Relaxed structures from a DFT study of interstitial H in amorphous In-Zn oxide (In:Zn = 1:1)

They can include metastable forms and reference structures, such as a clean host or a free molecule. Learned potentials proposed many of the starting structures, and made any amorphous part.

A periodic cell (HIn36O90Zn36, charge +1), relaxed in r2SCAN:
163
Lattice="12.6765 0 0 0 12.6765 0 0 0 12.6765" pbc="T T T"
O 12.63 1.517 0.062
O 11.874 4.967 0.096
Zn 12.603 10.908 0.148
O 11.658 9.139 0.19
Zn 1.794 1.762 0.513
O 8.67 4.977 0.633
Zn 7.117 10.147 0.828
In 1.117 5.27 0.875
O 1 7.434 0.899
O 5.665 6.596 1.018
In 4.36 4.948 1.191
Zn 7.629 6.385 1.403
O 3.536 9.814 1.425
Zn 10.439 5.019 1.455
O 9.677 0.365 1.591
O 8.94 9.726 1.585
Zn 11.658 1.014 1.678
Zn 2.531 8.183 1.748
O 10.967 3.043 1.795
Zn 12.063 8.067 1.847
O 12.284 11.747 1.844
In 4.064 11.871 1.816
O 2.37 0.441 1.871
O 4.96 1.18 1.885
O 7.533 2.378 1.931
O 1.776 3.269 1.855
O 6.231 11.297 2.104
O 10.476 6.882 2.154
Zn 6.829 0.564 2.298
O 3.39 6.492 2.52
In 10.349 11.155 2.465
Zn 9.413 2.223 2.605
Zn 3.353 2.31 2.694
Zn 5.27 7.374 2.724
O 0.398 5.553 2.786
O 4.765 3.845 2.966
Zn 1.052 12.471 3.033
O 7.474 7.043 3.219
In 0.063 3.463 3.269
In 9.256 8.32 3.292
O 11.249 9.315 3.25
Zn 6.773 3.411 3.411
O 12.469 1.37 3.577
O 1.712 8.558 3.558
Zn 11.377 6.195 3.889
O 5.049 8.791 3.917
Zn 3.239 9.676 3.928
O 11 4.324 4.134
In 1.89 6.378 4.117
In 6.348 10.535 4.08
O 4.012 11.514 4.051
O 6.78 0.079 4.276
O 8.553 2.633 4.336
Zn 0.189 9.576 4.337
O 10.216 12.053 4.359
O 8.291 9.787 4.533
O 3.296 1.807 4.556
O 0.849 11.433 4.644
Zn 4.541 4.659 4.762
In 4.902 0.669 4.929
O 6.5 4.622 4.912
O 1.295 4.226 4.951
O 9.815 7.087 4.986
In 7.91 6.176 5.15
O 0.052 6.79 5.196
In 11.867 0.337 5.338
O 3.712 6.29 5.455
In 8.1 1.077 5.64
In 10.045 3.546 5.711
In 9.538 10.848 5.908
In 2.082 2.71 6.048
In 4.764 8.204 5.985
O 2.986 9.44 5.998
O 5.998 10.068 6.118
In 2.449 11.554 6.07
O 12.536 9.171 6.23
O 1.073 0.891 6.272
O 10.193 1.551 6.298
Zn 11.139 7.798 6.264
O 6.29 2.016 6.378
Zn 0.271 5.258 6.379
O 6.75 7.386 6.396
O 3.887 3.61 6.68
O 8.652 4.794 6.678
Zn 6.835 3.938 6.825
Zn 1.564 8.293 6.78
Zn 7.67 9.047 6.804
O 4.355 12.57 6.833
O 11.054 11.878 7.043
O 8.102 12.108 6.961
O 11.445 4.315 7.133
O 9.569 9.172 7.184
O 1.632 6.248 7.445
In 3.638 5.527 7.635
Zn 12.209 10.452 7.562
In 6.072 11.39 7.673
In 4.737 1.975 7.827
O 1.305 11.378 7.83
O 4.465 7.53 8.015
O 1.319 3.006 8.106
O 5.839 5.01 8.115
Zn 9.938 5.54 8.074
O 11.359 7.039 8.106
In 9.851 0.563 8.241
In 1.037 0.752 8.373
In 6.512 7.059 8.545
O 8.428 2.05 8.671
O 6.756 9.451 8.662
O 1.698 8.639 8.764
O 3.076 1.33 8.942
In 12.085 3.398 8.899
Zn 0.51 7.056 8.863
O 8.578 6.809 8.951
O 11.733 1.281 9.158
In 10.087 8.348 9.178
Zn 3.594 8.628 9.318
O 11.779 9.891 9.399
O 6.058 12.187 9.57
O 5.478 2.384 9.713
O 3.502 4.887 9.736
Zn 7.101 1.198 9.847
O 10.539 4.573 9.762
In 1.266 10.42 9.79
Zn 9.222 3.153 9.993
O 3.494 10.556 9.962
O 9.092 12.327 9.991
In 2.373 3.166 10.15
In 5.65 4.41 10.252
Zn 10.496 10.997 10.286
O 1.294 12.514 10.333
In 7.209 10.511 10.437
In 3.503 12.642 10.448
O 6.25 6.45 10.557
O 0.408 3.472 10.734
O 7.753 4.201 10.728
O 0.747 6.678 10.742
O 9.129 9.587 10.656
Zn 12.362 0.688 11.031
Zn 11.697 5.701 10.999
Zn 2.732 6.306 11.003
In 8.433 6.146 11.053
O 10.353 7.131 11.064
O 3.76 7.938 11.2
O 3.096 1.887 11.704
O 9.75 2.394 11.788
O 11.214 11.95 11.794
O 7.068 1.335 11.886
Zn 0.505 8.244 11.874
O 1.408 10.008 11.863
Zn 5.731 7.632 11.984
O 5.962 9.585 11.988
In 3.763 9.94 12.015
In 9.378 0.35 12.11
O 7.768 11.593 12.276
O 4.353 12.13 12.296
H 7.116 12.334 12.259
Zn 11.555 3.094 12.354
In 5.051 1.663 12.492
O 5.546 3.751 12.472
O 2.829 5.046 12.466
In 9.719 8.633 12.499
In 7.765 3.231 12.649
O 7.943 7.591 12.557

A periodic cell (HIn36O90Zn36, charge +1), relaxed in HSE06:
163
Lattice="12.6765 0 0 0 12.6765 0 0 0 12.6765" pbc="T T T"
O 12.609 1.561 0.011
In 7.708 3.195 0.096
Zn 12.625 10.874 0.149
O 11.715 4.968 0.202
O 11.634 9.109 0.183
Zn 1.773 1.753 0.543
Zn 7.131 10.247 0.826
In 1.022 5.245 0.865
O 0.977 7.407 0.911
O 5.668 6.687 0.975
In 4.362 5.05 1.106
O 3.552 9.78 1.376
Zn 7.605 6.342 1.456
O 8.939 9.699 1.53
O 9.772 0.267 1.558
O 8.325 4.575 1.612
Zn 11.737 0.947 1.672
Zn 2.506 8.183 1.746
O 2.256 0.309 1.764
O 4.825 1.182 1.84
Zn 10.323 4.871 1.795
Zn 12.018 8.018 1.821
In 3.973 11.856 1.795
O 7.523 2.109 1.914
O 10.977 2.918 1.863
O 1.761 3.253 1.867
O 12.308 11.688 1.854
O 6.138 11.263 2.135
O 10.444 6.845 2.191
Zn 6.659 0.497 2.331
In 10.385 11.102 2.46
Zn 9.4 1.996 2.582
O 3.447 6.531 2.559
Zn 3.43 2.457 2.687
Zn 5.294 7.497 2.671
O 4.857 3.94 2.796
O 0.439 5.531 2.811
Zn 1.059 12.434 3.072
Zn 7.097 3.602 3.181
O 7.439 7.161 3.239
O 11.248 9.277 3.237
In 0.086 3.442 3.302
In 9.25 8.333 3.276
O 12.505 1.36 3.611
O 1.722 8.564 3.56
Zn 11.418 6.242 3.925
O 5.038 8.853 3.933
O 10.966 4.37 4.043
Zn 3.226 9.699 3.954
In 1.905 6.391 4.106
In 6.379 10.536 4.103
O 3.864 11.579 4.076
O 6.707 0.056 4.323
O 8.606 2.593 4.297
Zn 0.184 9.57 4.332
O 10.28 12.028 4.339
Zn 4.691 4.95 4.423
O 3.348 1.922 4.53
O 8.327 9.845 4.494
O 0.819 11.423 4.684
O 6.576 4.663 4.788
In 4.851 0.688 4.948
O 1.267 4.192 4.979
O 9.822 7.127 4.985
In 7.931 6.225 5.132
O 0.109 6.8 5.207
In 11.883 0.342 5.349
O 3.746 6.276 5.431
In 8.048 1.121 5.636
In 10.055 3.546 5.644
In 9.539 10.9 5.894
In 4.768 8.23 5.978
O 2.992 9.443 6.012
In 2.118 2.714 6.063
O 6.013 10.084 6.122
In 2.439 11.554 6.073
O 12.542 9.179 6.229
O 1.126 0.884 6.27
O 10.171 1.569 6.292
Zn 11.137 7.836 6.259
O 6.281 2.037 6.41
Zn 0.299 5.26 6.395
O 6.756 7.421 6.365
O 8.657 4.789 6.603
Zn 6.785 3.969 6.724
Zn 1.562 8.29 6.777
Zn 7.69 9.066 6.841
O 4.361 12.58 6.848
O 3.827 3.532 6.891
O 8.109 12.144 6.933
O 11.056 11.916 7.045
O 11.446 4.297 7.092
O 9.592 9.226 7.168
O 1.672 6.227 7.455
Zn 12.212 10.483 7.538
In 3.671 5.497 7.626
In 6.093 11.41 7.655
O 1.31 11.383 7.837
In 4.738 1.935 7.886
Zn 9.964 5.525 7.997
O 4.463 7.527 7.979
O 1.276 2.956 8.132
O 5.87 5.028 8.095
O 11.383 7.028 8.065
In 9.848 0.592 8.24
In 1.039 0.755 8.367
In 6.5 7.074 8.483
O 6.766 9.452 8.656
O 8.456 2.056 8.754
O 8.597 6.857 8.818
O 1.703 8.629 8.755
In 12.057 3.408 8.89
Zn 0.527 7.035 8.864
O 3.066 1.309 8.997
In 10.145 8.359 9.134
O 11.732 1.306 9.165
Zn 3.598 8.632 9.293
O 11.784 9.88 9.37
O 6.148 12.171 9.534
O 5.505 2.426 9.719
O 10.486 4.566 9.729
O 3.534 4.893 9.761
In 1.265 10.393 9.777
Zn 7.09 1.209 9.871
O 3.485 10.563 9.969
O 9.158 12.313 9.993
In 2.342 3.204 10.12
Zn 9.201 3.15 10.099
In 5.687 4.424 10.253
Zn 10.515 10.961 10.3
O 1.238 12.483 10.319
In 7.25 10.532 10.416
O 6.31 6.464 10.479
In 3.369 12.64 10.521
O 0.402 3.69 10.692
O 0.743 6.683 10.745
O 9.127 9.545 10.656
In 8.498 6.196 10.83
O 7.811 4.263 10.944
Zn 12.332 0.684 11.019
Zn 11.737 5.609 11.027
Zn 2.72 6.313 10.996
O 10.416 7.128 10.965
O 3.807 7.933 11.166
O 3.045 1.918 11.697
O 1.405 9.978 11.836
O 11.242 11.922 11.795
O 6.974 1.353 11.882
O 9.666 2.376 11.896
Zn 5.775 7.625 11.92
Zn 0.494 8.23 11.881
O 6.055 9.564 11.971
In 3.819 9.923 11.987
In 9.425 0.307 12.118
H 7.141 12.469 12.198
O 7.745 11.675 12.254
O 4.315 12.105 12.282
O 5.519 3.781 12.443
In 4.993 1.695 12.47
Zn 11.44 3.089 12.515
O 2.763 5.109 12.505
In 9.724 8.564 12.47
O 8.109 7.307 12.552

A periodic cell (HIn36O90Zn36, charge +1), relaxed in r2SCAN:
163
Lattice="12.6765 0 0 0 12.6765 0 0 0 12.6765" pbc="T T T"
In 7.705 3.219 0.103
Zn 12.547 10.894 0.12
O 11.717 4.904 0.198
O 11.531 9.162 0.176
Zn 1.815 1.717 0.521
Zn 7.011 10.277 0.81
In 1.02 5.239 0.862
O 0.887 7.407 0.895
O 5.687 6.666 0.963
In 4.381 5.027 1.077
Zn 7.65 6.404 1.448
O 3.504 9.745 1.424
O 2.152 0.189 1.645
O 9.711 0.29 1.57
Zn 11.715 0.965 1.595
O 8.319 4.609 1.632
Zn 2.435 8.151 1.726
O 8.86 9.698 1.735
Zn 11.915 8.04 1.777
O 12.231 11.738 1.815
In 3.927 11.843 1.795
O 4.782 1.176 1.854
O 7.48 2.126 1.924
O 10.937 2.875 1.918
O 1.795 3.21 1.858
Zn 10.298 4.843 1.95
O 6.081 11.279 2.136
Zn 6.644 0.494 2.303
O 10.462 6.799 2.262
O 3.439 6.52 2.528
In 10.323 11.125 2.485
Zn 9.355 1.932 2.62
Zn 5.289 7.481 2.649
Zn 3.474 2.513 2.677
O 4.913 3.957 2.795
O 0.473 5.497 2.824
Zn 1.02 12.397 3.039
Zn 7.083 3.622 3.182
In 0.136 3.417 3.327
O 7.424 7.133 3.265
In 9.253 8.306 3.328
O 11.242 9.295 3.254
O 12.52 1.345 3.588
O 1.707 8.542 3.553
Zn 11.488 6.267 3.941
O 5.036 8.845 3.9
Zn 3.222 9.677 3.897
O 10.995 4.388 4.031
In 1.942 6.374 4.117
In 6.415 10.502 4.081
O 3.782 11.589 4.077
O 6.737 0.024 4.29
O 8.616 2.615 4.292
Zn 0.182 9.545 4.326
Zn 4.731 4.975 4.41
O 10.191 12.092 4.364
O 3.386 1.956 4.512
O 8.309 9.768 4.645
O 0.755 11.422 4.667
O 6.585 4.624 4.827
In 4.872 0.678 4.907
O 1.304 4.185 5.007
O 9.846 7.08 5.017
In 7.937 6.194 5.153
O 0.159 6.799 5.244
In 11.888 0.353 5.343
O 3.774 6.259 5.435
In 8.098 1.078 5.586
In 10.073 3.56 5.637
In 9.582 10.899 5.947
In 4.758 8.242 5.973
O 2.957 9.414 5.979
In 2.44 11.547 6.024
In 2.179 2.704 6.089
O 5.968 10.086 6.093
O 12.526 9.176 6.229
O 1.148 0.886 6.266
O 10.194 1.585 6.297
Zn 11.126 7.833 6.274
O 6.338 2.017 6.383
Zn 0.324 5.248 6.417
O 6.752 7.42 6.356
O 8.681 4.772 6.638
Zn 7.708 9.072 6.727
Zn 6.83 3.933 6.762
Zn 1.541 8.264 6.77
O 4.391 12.568 6.811
O 3.874 3.483 6.985
O 8.12 12.148 6.958
O 11.472 4.286 7.102
O 11.087 11.946 7.075
O 9.619 9.183 7.152
O 1.705 6.182 7.478
Zn 12.232 10.489 7.534
In 3.733 5.492 7.624
In 6.098 11.387 7.654
O 1.341 11.36 7.82
In 4.855 1.842 7.882
Zn 9.981 5.502 8.031
O 4.472 7.531 7.984
O 5.93 5.039 8.104
O 11.423 6.985 8.063
In 9.827 0.651 8.241
O 1.327 2.948 8.167
In 1.042 0.721 8.371
In 6.538 7.128 8.481
O 6.753 9.484 8.627
O 8.424 2.148 8.748
O 8.628 6.808 8.828
O 1.675 8.597 8.754
O 3.122 1.228 8.935
In 12.12 3.405 8.9
Zn 0.553 6.978 8.877
In 10.196 8.34 9.105
O 11.736 1.328 9.186
Zn 3.573 8.589 9.303
O 11.777 9.952 9.376
O 6.023 12.226 9.536
O 5.485 2.425 9.776
O 10.617 4.545 9.79
O 3.595 4.928 9.769
In 1.237 10.382 9.783
Zn 7.134 1.182 9.889
O 9.023 12.368 9.943
In 2.643 3.096 9.997
O 3.451 10.505 9.97
Zn 9.209 3.211 10.099
In 5.757 4.454 10.247
Zn 10.424 11.03 10.242
O 1.246 12.489 10.333
O 9.107 9.527 10.414
In 7.205 10.569 10.434
O 6.303 6.527 10.491
In 3.448 12.572 10.481
O 0.696 3.612 10.707
O 0.687 6.64 10.771
In 8.465 6.341 10.907
Zn 12.277 0.615 11.029
O 7.864 4.354 10.973
Zn 2.677 6.278 10.993
O 10.384 7.232 11.028
Zn 11.602 5.739 11.13
O 3.738 7.894 11.182
H 0.466 2.99 11.43
O 3.105 1.858 11.681
O 11.131 11.954 11.79
O 7.091 1.284 11.899
O 9.59 2.349 11.878
Zn 5.71 7.651 11.936
Zn 0.382 8.232 11.865
O 1.345 9.96 11.858
O 5.92 9.582 11.96
In 3.727 9.886 12.017
In 9.141 0.257 12.155
O 8.176 11.109 12.24
O 4.329 12.069 12.297
In 5.071 1.594 12.448
O 5.545 3.731 12.43
In 9.53 8.961 12.424
O 2.762 5.081 12.498
O 12.62 1.731 12.573
Zn 11.173 3.083 12.642
O 8.056 7.503 12.599

A periodic cell (HIn36O90Zn36, charge +1), relaxed in HSE06:
163
Lattice="12.6765 0 0 0 12.6765 0 0 0 12.6765" pbc="T T T"
In 7.695 3.217 0.105
Zn 12.531 10.881 0.108
O 11.741 4.904 0.195
O 11.524 9.141 0.163
Zn 1.809 1.723 0.53
Zn 7.021 10.307 0.801
In 1.019 5.245 0.885
O 0.891 7.405 0.906
O 5.684 6.671 0.967
In 4.392 5.036 1.078
O 3.505 9.757 1.391
Zn 7.645 6.402 1.454
O 9.719 0.281 1.563
Zn 11.709 0.956 1.588
O 8.316 4.605 1.625
O 2.164 0.192 1.651
Zn 2.437 8.165 1.732
O 8.886 9.693 1.708
O 4.777 1.171 1.821
Zn 11.907 8.031 1.769
O 12.235 11.73 1.809
In 3.926 11.841 1.775
O 7.481 2.126 1.924
O 10.938 2.877 1.931
O 1.791 3.204 1.872
Zn 10.294 4.837 1.973
O 6.079 11.272 2.153
Zn 6.618 0.508 2.32
O 10.47 6.79 2.283
O 3.448 6.535 2.54
In 10.335 11.118 2.472
Zn 9.352 1.924 2.616
Zn 3.484 2.512 2.686
Zn 5.282 7.492 2.654
O 4.904 3.97 2.785
O 0.493 5.488 2.843
Zn 1.015 12.403 3.035
Zn 7.1 3.628 3.183
O 11.244 9.289 3.241
In 0.143 3.413 3.337
O 7.446 7.144 3.267
In 9.265 8.313 3.324
O 12.518 1.347 3.597
O 1.72 8.554 3.559
O 5.048 8.853 3.916
Zn 3.235 9.682 3.921
O 11.008 4.378 4.049
Zn 11.493 6.26 3.969
In 1.952 6.392 4.109
In 6.432 10.502 4.088
O 3.751 11.601 4.075
O 6.713 0.034 4.305
O 8.614 2.607 4.3
Zn 0.178 9.551 4.321
Zn 4.735 4.969 4.415
O 10.231 12.058 4.351
O 3.426 1.977 4.531
O 8.319 9.782 4.626
O 0.762 11.423 4.669
O 6.595 4.647 4.82
In 4.842 0.634 4.918
O 1.299 4.152 5.015
O 9.843 7.095 5.018
In 7.939 6.213 5.155
O 0.193 6.8 5.248
In 11.891 0.342 5.334
O 3.769 6.26 5.435
In 8.063 1.106 5.605
In 10.075 3.554 5.642
In 9.57 10.917 5.934
In 4.765 8.245 5.98
O 2.968 9.418 5.991
In 2.416 11.533 6.036
In 2.185 2.689 6.088
O 5.976 10.093 6.093
O 12.518 9.182 6.223
O 1.16 0.874 6.264
O 10.184 1.582 6.284
Zn 11.11 7.854 6.286
O 6.337 2.036 6.415
Zn 0.343 5.237 6.41
O 6.755 7.425 6.362
O 8.691 4.782 6.62
Zn 6.835 3.951 6.762
Zn 1.53 8.265 6.757
Zn 7.708 9.075 6.754
O 4.395 12.563 6.824
O 8.115 12.156 6.931
O 3.848 3.477 7.02
O 11.476 4.285 7.102
O 11.079 11.954 7.057
O 9.617 9.215 7.157
O 1.706 6.164 7.501
Zn 12.209 10.489 7.534
In 3.726 5.49 7.632
In 6.113 11.386 7.649
O 1.323 11.363 7.823
In 4.842 1.838 7.884
Zn 9.988 5.502 8.034
O 4.471 7.529 7.978
O 5.916 5.046 8.105
O 11.405 7.003 8.069
In 9.839 0.661 8.23
O 1.322 2.922 8.162
In 1.041 0.718 8.364
In 6.527 7.119 8.481
O 6.756 9.474 8.629
O 1.667 8.606 8.739
O 8.454 2.148 8.757
O 8.615 6.813 8.827
In 12.125 3.398 8.884
Zn 0.544 6.989 8.874
O 3.121 1.214 8.952
In 10.175 8.343 9.11
O 11.743 1.333 9.166
Zn 3.558 8.593 9.294
O 11.768 9.944 9.373
O 6.092 12.204 9.515
O 5.495 2.427 9.755
O 10.634 4.53 9.783
O 3.595 4.907 9.777
In 1.224 10.375 9.773
Zn 7.146 1.181 9.88
O 9.073 12.388 9.933
In 2.64 3.084 9.976
O 3.431 10.521 9.977
Zn 9.217 3.209 10.122
In 5.757 4.443 10.242
Zn 10.423 11.023 10.257
O 1.216 12.483 10.32
O 9.105 9.523 10.438
In 7.202 10.558 10.433
O 6.299 6.513 10.483
In 3.367 12.578 10.521
O 0.704 3.587 10.685
O 0.688 6.64 10.764
In 8.451 6.331 10.894
Zn 12.256 0.627 11.018
O 7.859 4.353 10.979
Zn 2.677 6.265 11.002
O 10.363 7.212 11.013
Zn 11.604 5.735 11.127
O 3.736 7.897 11.169
H 0.471 2.982 11.414
O 3.106 1.865 11.676
O 1.334 9.959 11.836
O 11.131 11.961 11.794
O 7.083 1.307 11.894
O 9.587 2.351 11.901
Zn 5.711 7.643 11.929
Zn 0.401 8.226 11.874
O 5.928 9.576 11.954
In 3.745 9.884 11.996
In 9.146 0.264 12.148
O 8.142 11.155 12.216
O 4.316 12.07 12.283
In 5.071 1.601 12.428
O 5.539 3.734 12.424
In 9.538 8.912 12.421
O 2.76 5.109 12.537
O 12.619 1.733 12.566
O 8.064 7.476 12.589
Zn 11.181 3.086 12.661

A periodic cell (HIn36O90Zn36, charge +1), relaxed in r2SCAN:
163
Lattice="12.6765 0 0 0 12.6765 0 0 0 12.6765" pbc="T T T"
Zn 11.245 3.067 0.043
O 12.591 1.618 0.092
In 7.727 3.223 0.139
Zn 12.538 10.915 0.131
O 11.491 9.187 0.171
Zn 1.799 1.738 0.548
Zn 7 10.302 0.81
O 0.791 7.409 0.866
In 1.167 5.282 0.966
O 5.608 6.775 0.96
In 4.418 5.046 1.055
O 3.631 9.608 1.417
Zn 7.528 6.483 1.534
O 2.15 0.145 1.633
O 9.755 0.291 1.611
Zn 11.722 0.883 1.67
O 8.172 4.646 1.703
Zn 11.823 8.006 1.742
Zn 2.223 8.3 1.681
O 8.834 9.694 1.784
In 3.934 11.829 1.81
O 4.784 1.178 1.87
O 1.822 3.228 1.904
O 12.242 11.636 1.887
O 7.497 2.107 1.95
O 10.873 3.021 1.964
O 6.071 11.271 2.153
Zn 6.637 0.492 2.334
Zn 10.069 4.807 2.273
O 10.451 6.732 2.294
Zn 4.827 7.818 2.342
O 3.253 6.527 2.391
In 10.311 11.094 2.522
Zn 9.368 1.915 2.65
Zn 3.499 2.54 2.703
O 4.92 4.002 2.79
O 0.433 5.516 2.86
Zn 1.042 12.38 3.052
Zn 7.059 3.622 3.195
In 0.098 3.43 3.327
O 7.527 7.116 3.35
O 11.228 9.246 3.261
In 9.266 8.284 3.377
O 1.692 8.605 3.549
O 12.483 1.345 3.572
O 5.01 8.853 3.888
Zn 11.527 6.307 4.008
Zn 3.196 9.716 3.987
O 10.983 4.429 4.13
In 1.952 6.388 4.105
In 6.441 10.468 4.084
O 3.755 11.612 4.075
O 6.74 0.003 4.308
O 8.63 2.609 4.319
Zn 0.148 9.575 4.324
Zn 4.778 5.023 4.405
O 10.201 12.077 4.392
O 3.412 1.962 4.527
O 8.327 9.768 4.688
O 0.754 11.432 4.689
In 4.875 0.66 4.929
O 6.591 4.598 4.865
O 1.288 4.163 5.002
O 9.891 7.067 5.075
In 7.959 6.174 5.192
O 0.249 6.838 5.293
In 11.896 0.348 5.36
O 3.771 6.278 5.396
In 8.101 1.064 5.603
In 10.063 3.546 5.704
In 4.768 8.222 5.958
O 2.954 9.419 6.006
In 9.591 10.901 5.99
In 2.19 2.704 6.095
O 5.955 10.075 6.09
In 2.423 11.565 6.069
O 12.481 9.213 6.224
O 1.157 0.876 6.271
O 10.203 1.569 6.323
Zn 11.096 7.871 6.334
O 6.345 1.988 6.419
Zn 0.352 5.235 6.421
O 6.764 7.414 6.371
O 8.672 4.764 6.687
Zn 1.497 8.254 6.713
Zn 7.707 9.071 6.744
Zn 6.817 3.911 6.783
O 4.375 12.555 6.83
O 3.894 3.47 6.998
O 8.119 12.144 6.981
O 11.48 4.313 7.116
O 11.093 11.947 7.108
O 9.611 9.192 7.201
O 1.731 6.143 7.498
In 3.749 5.475 7.641
Zn 12.236 10.489 7.574
In 6.089 11.373 7.662
In 4.849 1.821 7.912
O 1.325 11.38 7.857
O 4.483 7.521 7.972
O 1.336 2.929 8.142
O 5.941 5.036 8.119
Zn 9.984 5.51 8.06
O 11.43 7 8.095
In 9.837 0.646 8.275
In 1.031 0.738 8.397
In 6.548 7.128 8.492
O 6.761 9.491 8.637
O 1.672 8.633 8.698
O 8.461 2.154 8.798
Zn 0.583 6.994 8.848
In 12.129 3.411 8.891
O 8.637 6.815 8.866
O 3.121 1.227 8.978
In 10.198 8.342 9.144
O 11.727 1.335 9.207
Zn 3.56 8.608 9.252
O 11.79 9.938 9.415
O 6.053 12.24 9.531
O 5.494 2.42 9.799
O 10.627 4.563 9.795
O 3.619 4.92 9.777
In 1.242 10.385 9.809
Zn 7.149 1.194 9.907
In 2.666 3.094 10.031
O 3.445 10.527 9.966
O 9.022 12.348 9.97
Zn 9.256 3.211 10.154
In 5.778 4.445 10.257
Zn 10.457 11.037 10.284
O 9.119 9.538 10.44
In 7.253 10.617 10.426
O 1.226 12.497 10.369
O 6.322 6.511 10.498
In 3.395 12.585 10.548
O 0.696 3.406 10.629
O 0.727 6.695 10.733
In 8.474 6.331 10.945
O 7.884 4.345 11.005
Zn 2.696 6.295 10.981
Zn 12.312 0.731 11.088
Zn 11.624 5.798 11.097
O 10.383 7.237 11.076
O 3.765 7.908 11.127
H 0.411 3.897 11.443
O 3.129 1.85 11.729
Zn 0.321 8.252 11.834
O 11.16 11.998 11.796
O 7.113 1.286 11.922
O 9.625 2.367 11.944
Zn 5.739 7.676 11.89
O 5.959 9.603 11.936
O 1.356 9.952 11.895
In 3.768 9.875 11.988
In 9.178 0.271 12.182
O 8.211 11.116 12.276
O 4.33 12.031 12.327
O 5.575 3.736 12.446
In 5.095 1.599 12.47
O 12.175 4.703 12.546
O 2.81 5.053 12.452
In 9.48 8.989 12.46
O 8.04 7.488 12.634

A periodic cell (HIn36O90Zn36, charge +1), relaxed in HSE06:
163
Lattice="12.6765 0 0 0 12.6765 0 0 0 12.6765" pbc="T T T"
O 12.588 1.61 0.086
Zn 11.25 3.062 0.06
In 7.718 3.222 0.14
Zn 12.52 10.9 0.122
O 11.475 9.168 0.159
Zn 1.793 1.732 0.563
Zn 7.009 10.333 0.802
O 0.789 7.401 0.876
In 1.151 5.275 0.974
O 5.616 6.784 0.967
In 4.43 5.068 1.056
O 3.636 9.608 1.393
Zn 7.538 6.484 1.535
O 2.159 0.133 1.636
O 9.752 0.281 1.608
Zn 11.716 0.875 1.667
O 8.181 4.643 1.693
Zn 11.813 8.001 1.734
Zn 2.221 8.301 1.684
O 4.776 1.182 1.835
O 8.857 9.691 1.768
In 3.939 11.831 1.794
O 1.815 3.217 1.914
O 12.241 11.63 1.879
O 7.495 2.116 1.951
O 10.879 3.014 1.976
O 6.072 11.273 2.165
Zn 6.61 0.514 2.349
Zn 10.075 4.803 2.285
O 10.465 6.725 2.318
Zn 4.816 7.851 2.328
O 3.269 6.55 2.407
In 10.321 11.088 2.512
Zn 9.362 1.911 2.648
Zn 3.509 2.551 2.716
O 4.913 4.023 2.78
O 0.46 5.501 2.876
Zn 1.034 12.382 3.05
Zn 7.072 3.636 3.194
In 0.107 3.421 3.34
O 11.229 9.244 3.252
O 7.565 7.117 3.352
In 9.282 8.293 3.381
O 1.702 8.62 3.549
O 12.48 1.342 3.58
O 5.025 8.861 3.897
Zn 11.536 6.296 4.031
Zn 3.21 9.721 3.999
O 10.993 4.417 4.141
In 1.963 6.416 4.092
In 6.446 10.477 4.091
O 3.746 11.619 4.06
O 6.714 0.021 4.322
O 8.626 2.603 4.329
Zn 0.145 9.58 4.322
Zn 4.79 5.048 4.396
O 10.245 12.039 4.383
O 3.442 1.977 4.545
O 8.326 9.782 4.679
O 0.768 11.431 4.694
In 4.844 0.624 4.939
O 6.601 4.625 4.858
O 1.276 4.119 5.016
O 9.895 7.08 5.08
In 7.969 6.191 5.195
O 0.287 6.837 5.295
In 11.901 0.335 5.355
O 3.765 6.29 5.393
In 8.064 1.095 5.624
In 10.069 3.54 5.707
In 4.775 8.225 5.959
O 2.964 9.425 6.011
In 9.576 10.922 5.981
In 2.194 2.685 6.1
O 5.954 10.084 6.09
In 2.404 11.549 6.086
O 12.479 9.215 6.221
O 1.165 0.861 6.275
O 10.19 1.565 6.311
Zn 11.079 7.895 6.347
Zn 0.373 5.223 6.414
O 6.768 7.418 6.375
O 6.337 2.006 6.452
O 8.684 4.77 6.668
Zn 1.492 8.257 6.703
Zn 6.817 3.932 6.778
Zn 7.707 9.076 6.756
O 4.371 12.548 6.839
O 3.864 3.463 7.039
O 8.109 12.152 6.954
O 11.488 4.305 7.115
O 11.084 11.955 7.095
O 9.612 9.221 7.202
O 1.734 6.117 7.525
Zn 12.214 10.489 7.574
In 3.743 5.473 7.655
In 6.101 11.372 7.657
In 4.837 1.82 7.92
O 1.311 11.377 7.863
O 4.484 7.519 7.963
O 1.33 2.893 8.146
O 5.926 5.043 8.121
Zn 9.993 5.508 8.06
O 11.416 7.013 8.099
In 9.847 0.656 8.269
In 1.031 0.729 8.394
In 6.54 7.12 8.487
O 6.765 9.486 8.632
O 1.669 8.636 8.687
O 8.484 2.151 8.806
Zn 0.578 7.001 8.845
In 12.133 3.401 8.878
O 8.626 6.818 8.861
O 3.125 1.21 8.997
In 10.182 8.341 9.146
O 11.734 1.337 9.193
Zn 3.551 8.608 9.248
O 11.783 9.929 9.412
O 6.109 12.217 9.513
O 5.505 2.423 9.785
O 10.637 4.546 9.782
O 3.62 4.897 9.791
In 1.233 10.373 9.802
Zn 7.158 1.191 9.904
In 2.658 3.081 10.011
O 3.425 10.537 9.976
O 9.058 12.361 9.96
Zn 9.257 3.21 10.173
In 5.777 4.439 10.254
Zn 10.455 11.029 10.29
O 9.116 9.53 10.449
In 7.256 10.607 10.42
O 1.202 12.487 10.358
O 6.32 6.503 10.486
O 0.703 3.43 10.608
In 3.331 12.585 10.584
O 0.725 6.695 10.728
In 8.463 6.327 10.93
O 7.881 4.349 11.013
Zn 2.695 6.286 10.991
Zn 12.295 0.726 11.081
Zn 11.625 5.788 11.085
O 10.366 7.217 11.06
O 3.768 7.911 11.12
H 0.416 3.901 11.426
O 3.127 1.854 11.723
Zn 0.329 8.244 11.842
O 11.152 11.997 11.799
O 7.099 1.299 11.924
Zn 5.748 7.672 11.887
O 5.968 9.604 11.929
O 1.342 9.948 11.876
O 9.616 2.365 11.963
In 3.787 9.872 11.972
In 9.181 0.273 12.177
O 8.204 11.136 12.254
O 4.31 12.021 12.319
O 5.57 3.746 12.442
In 5.09 1.619 12.451
O 12.18 4.698 12.541
O 2.81 5.09 12.496
In 9.476 8.967 12.454
O 8.047 7.475 12.62
